Relaxed crystal structures

FeNbMo2Se8 (Pmm2), relaxed in r2SCAN+rVV10:
{"group": "Pmm2", "cell": {"a": 3.352, "b": 12.947, "c": 5.73}, "sites": [["Fe", "1a", 0, 0, 0], ["Nb", "1c", 0.5, 0, 0.4937], ["Mo", "1b", 0, 0.5, 0.3227], ["Mo", "1d", 0.5, 0.5, 0.8227], ["Se", "2g", 0, 0.1281, 0.3181], ["Se", "2g", 0, 0.3727, 0.9882], ["Se", "2h", 0.5, 0.1191, 0.8468], ["Se", "2h", 0.5, 0.3725, 0.4889]]}

Co2FeSe4 (C2/m), relaxed in r2SCAN+rVV10:
{"group": "I2/m", "cell": {"a": 6.148, "b": 3.544, "c": 10.891, "beta": 89.15}, "sites": [["Fe", "2a", 0, 0, 0], ["Co", "4i", 0.9901, 0, 0.2556], ["Se", "4i", 0.3293, 0, 0.3638], ["Se", "4i", 0.3293, 0, 0.8648]]}

Co3FeSe8 (R-3), relaxed in r2SCAN+rVV10:
{"group": "R-3", "cell": {"a": 8.236, "c": 10.127}, "sites": [["Fe", "3a", 0, 0, 0], ["Co", "9e", 0.5, 0, 0], ["Se", "6c", 0, 0, 0.3808], ["Se", "18f", 0.5766, 0.6607, 0.5418]]}

CoFeSe4 (P21/c), relaxed in r2SCAN+rVV10:
{"group": "P2_1/c", "cell": {"a": 5.791, "b": 5.816, "c": 5.809, "beta": 90}, "sites": [["Fe", "2a", 0, 0, 0], ["Co", "2d", 0.5, 0, 0.5], ["Se", "4e", 0.3746, 0.3811, 0.3827], ["Se", "4e", 0.1177, 0.6245, 0.8755]]}

NiFeSe4 (P21/c), relaxed in r2SCAN+rVV10:
{"group": "P2_1/c", "cell": {"a": 5.887, "b": 5.871, "c": 5.862, "beta": 89.7}, "sites": [["Fe", "2a", 0, 0, 0], ["Ni", "2d", 0.5, 0, 0.5], ["Se", "4e", 0.3734, 0.3865, 0.3868], ["Se", "4e", 0.1099, 0.6253, 0.8739]]}

NiCoFe2Se8 (P-1), relaxed in r2SCAN+rVV10:
{"group": "P-1", "cell": {"a": 5.865, "b": 5.833, "c": 5.823, "alpha": 90.02, "beta": 89.23, "gamma": 89.7}, "sites": [["Fe", "1a", 0, 0, 0], ["Fe", "1g", 0, 0.5, 0.5], ["Co", "1f", 0.5, 0, 0.5], ["Ni", "1e", 0.5, 0.5, 0], ["Se", "2i", 0.3746, 0.3797, 0.3893], ["Se", "2i", 0.6266, 0.8883, 0.1188], ["Se", "2i", 0.11, 0.6252, 0.8729], ["Se", "2i", 0.8854, 0.1249, 0.6263]]}

Fe2AsSe3 (Pm), relaxed in r2SCAN:
{"group": "Pm", "cell": {"a": 4.858, "b": 3.499, "c": 5.814, "beta": 89.18}, "sites": [["Fe", "1a", 0, 0, 0], ["Fe", "1b", 0.4993, 0.5, 0.4993], ["As", "1a", 0.2042, 0, 0.361], ["Se", "1a", 0.8062, 0, 0.6287], ["Se", "1b", 0.2896, 0.5, 0.8691], ["Se", "1b", 0.7126, 0.5, 0.1303]]}

NiCo2FeSe8 (P-1), relaxed in r2SCAN+rVV10:
{"group": "P-1", "cell": {"a": 5.884, "b": 5.88, "c": 5.846, "alpha": 90.03, "beta": 89.58, "gamma": 89.64}, "sites": [["Fe", "1a", 0, 0, 0], ["Co", "1g", 0, 0.5, 0.5], ["Co", "1f", 0.5, 0, 0.5], ["Ni", "1e", 0.5, 0.5, 0], ["Se", "2i", 0.3807, 0.3803, 0.3879], ["Se", "2i", 0.627, 0.8888, 0.1197], ["Se", "2i", 0.1112, 0.6259, 0.8797], ["Se", "2i", 0.8826, 0.1172, 0.6264]]}

Fe4AsSe7 (R3), relaxed in r2SCAN:
{"group": "R3", "cell": {"a": 8.203, "c": 10.022}, "sites": [["Fe", "3a", 0, 0, 0], ["Fe", "9b", 0.4994, -0.0017, 0.0007], ["As", "3a", 0, 0, 0.3771], ["Se", "3a", 0, 0, 0.6188], ["Se", "9b", 0.5818, 0.6632, 0.541], ["Se", "9b", 0.4179, 0.3355, 0.4594]]}

Co3FeSe8 (P2/m), relaxed in r2SCAN+rVV10:
{"group": "P2/m", "cell": {"a": 4.833, "b": 7.264, "c": 5.794, "beta": 89.77}, "sites": [["Fe", "1a", 0, 0, 0], ["Co", "1b", 0, 0.5, 0], ["Co", "2l", 0.5, 0.2474, 0.5], ["Se", "2m", 0.2052, 0, 0.3692], ["Se", "2n", 0.2072, 0.5, 0.3735], ["Se", "4o", 0.2901, 0.2457, 0.8738]]}

NiCoFe2Se8 (P21/c), relaxed in r2SCAN+rVV10:
{"group": "P2_1/c", "cell": {"a": 11.673, "b": 5.837, "c": 5.839, "beta": 89.91}, "sites": [["Co", "2c", 0, 0, 0.5], ["Ni", "2d", 0.5, 0, 0.5], ["Fe", "4e", 0.2474, -0.0017, -0.0004], ["Se", "4e", 0.9386, 0.3813, 0.3837], ["Se", "4e", 0.8091, 0.624, 0.8772], ["Se", "4e", 0.4352, 0.3863, 0.3864], ["Se", "4e", 0.3047, 0.6262, 0.8719]]}

NiCoFe2Se8 (P2/m), relaxed in r2SCAN+rVV10:
{"group": "P2/m", "cell": {"a": 4.83, "b": 7.226, "c": 5.853, "beta": 89.68}, "sites": [["Co", "1a", 0, 0, 0], ["Ni", "1b", 0, 0.5, 0], ["Fe", "2l", 0.5, 0.2489, 0.5], ["Se", "2m", 0.2114, 0, 0.3769], ["Se", "2n", 0.215, 0.5, 0.3812], ["Se", "4o", 0.3001, 0.2468, 0.8691]]}

NiCoFe2Se8 (P2), relaxed in r2SCAN+rVV10:
{"group": "P2", "cell": {"a": 4.833, "b": 7.289, "c": 5.799, "beta": 90.31}, "sites": [["Fe", "1a", 0, 0, 0], ["Co", "1a", 0, 0.5083, 0], ["Ni", "1d", 0.5, 0.2517, 0.5], ["Fe", "1d", 0.5, 0.7566, 0.5], ["Se", "2e", 0.2047, 0.9964, 0.3695], ["Se", "2e", 0.2071, 0.5126, 0.3727], ["Se", "2e", 0.288, 0.2475, 0.8809], ["Se", "2e", 0.2931, 0.7591, 0.8702]]}
